Relaxed surfaces of Dy2Pt3Si5 (Ibam)

Miller indices refer to the conventional cell with roughly a = 10.0 Å, b = 11.2 Å, c = 6.0 Å. A slab's termination, or an adsorbate's site, needn't be the most stable one. Unless it was free, the lattice is the bulk crystal's, which may come from another functional.

A (101) slab with C added as an adsorbate (1 C, 8 Dy, 12 Pt and 20 Si atoms), relaxed in RPBE with the first 23 atoms held:
41
Lattice="8.204 0 0 0.2132 8.2012 0 0 0 24.5645" pbc="T T F"
Si 3.158 5.073 6.63
Pt 6.928 0.879 6.767
Si 0.745 4.84 6.982
Si 7.051 6.644 7.002
Si 4.519 0.932 7.063
Dy 1.782 7.782 7.25
Pt 2.924 2.785 7.251
Si 0.49 2.367 7.352
Dy 6.014 3.81 7.389
Pt 4.602 6.685 7.733
Pt 8.253 5.878 9.122
Si 4.111 2.151 9.278
Dy 6.651 0.53 9.593
Si 3.772 7.974 9.647
Pt 1.68 1.681 9.658
Si 8.095 3.493 9.662
Si 5.87 5.769 9.685
Dy 2.861 4.854 9.858
Si 1.336 7.518 10.286
Pt 5.77 3.395 10.492
Pt 4.898 6.999 11.573
Si 1.128 2.877 11.778
Dy 7.807 5.541 12.207
Pt 0.518 0.55 12.349
Dy 3.799 1.638 12.44
Si 6.92 2.423 12.394
Si 4.797 4.623 12.358
Si 2.568 6.936 12.38
Si 6.334 0.022 12.825
Pt 2.401 4.535 13.004
Pt 6.026 3.634 14.292
Si 1.86 8.198 14.523
Dy 4.492 6.481 14.697
Dy 0.737 2.828 14.876
Si 1.223 5.769 14.903
Pt 7.7 7.546 14.897
Si 5.908 1.218 15.062
Si 3.761 3.465 15.088
Pt 3.498 1.16 15.327
C 2.684 4.844 15.428
Si 7.189 5.274 15.578

A (101) slab with C added as an adsorbate (1 C, 8 Dy, 12 Pt and 20 Si atoms), relaxed in RPBE with the first 23 atoms held:
41
Lattice="8.204 0 0 0.2132 8.2012 0 0 0 24.5645" pbc="T T F"
Si 3.158 5.073 6.63
Pt 6.928 0.879 6.767
Si 0.745 4.84 6.982
Si 7.051 6.644 7.002
Si 4.519 0.932 7.063
Dy 1.782 7.782 7.25
Pt 2.924 2.785 7.251
Si 0.49 2.367 7.352
Dy 6.014 3.81 7.389
Pt 4.602 6.685 7.733
Pt 8.253 5.878 9.122
Si 4.111 2.151 9.278
Dy 6.651 0.53 9.593
Si 3.772 7.974 9.647
Pt 1.68 1.681 9.658
Si 8.095 3.493 9.662
Si 5.87 5.769 9.685
Dy 2.861 4.854 9.858
Si 1.336 7.518 10.286
Pt 5.77 3.395 10.492
Pt 4.898 6.999 11.573
Si 1.128 2.877 11.778
Dy 7.807 5.541 12.207
Pt 0.505 0.507 12.329
Si 4.798 4.651 12.341
Dy 3.764 1.639 12.442
Si 6.909 2.434 12.407
Si 2.544 6.887 12.431
Si 6.317 0.071 12.77
Pt 2.45 4.494 12.977
Pt 6.05 3.761 14.276
Dy 4.686 6.594 14.674
Pt 7.684 7.682 14.797
Si 1.906 7.861 14.768
Dy 0.661 2.579 14.87
Si 5.862 1.336 14.981
Si 3.742 3.613 15.011
Pt 3.447 1.213 15.255
Si 2.135 5.399 15.421
Si 7.459 5.411 15.465
C 0.693 4.551 16.092

A (101) slab (8 Dy, 12 Pt and 20 Si atoms), relaxed in RPBE with the first 23 atoms held:
40
Lattice="8.204 0 0 0.2132 8.2012 0 0 0 24.5645" pbc="T T F"
Si 3.158 5.073 6.63
Pt 6.928 0.879 6.767
Si 0.745 4.84 6.982
Si 7.051 6.644 7.002
Si 4.519 0.932 7.063
Dy 1.782 7.782 7.25
Pt 2.924 2.785 7.251
Si 0.49 2.367 7.352
Dy 6.014 3.81 7.389
Pt 4.602 6.685 7.733
Pt 8.253 5.878 9.122
Si 4.111 2.151 9.278
Dy 6.651 0.53 9.593
Si 3.772 7.974 9.647
Pt 1.68 1.681 9.658
Si 8.095 3.493 9.662
Si 5.87 5.769 9.685
Dy 2.861 4.854 9.858
Si 1.336 7.518 10.286
Pt 5.77 3.395 10.492
Pt 4.898 6.999 11.573
Si 1.128 2.877 11.778
Dy 7.807 5.541 12.207
Pt 0.574 0.511 12.409
Si 6.897 2.424 12.416
Si 4.797 4.624 12.381
Si 2.574 6.9 12.399
Dy 3.804 1.665 12.476
Si 6.346 0.045 12.784
Pt 2.415 4.516 12.943
Pt 6.06 3.709 14.332
Dy 4.655 6.587 14.675
Si 1.972 8.031 14.705
Dy 0.675 2.61 14.814
Pt 7.742 7.608 14.809
Si 5.934 1.262 14.997
Si 3.612 3.752 15.072
Si 1.713 5.558 15.076
Pt 3.523 1.316 15.298
Si 7.505 5.32 15.431
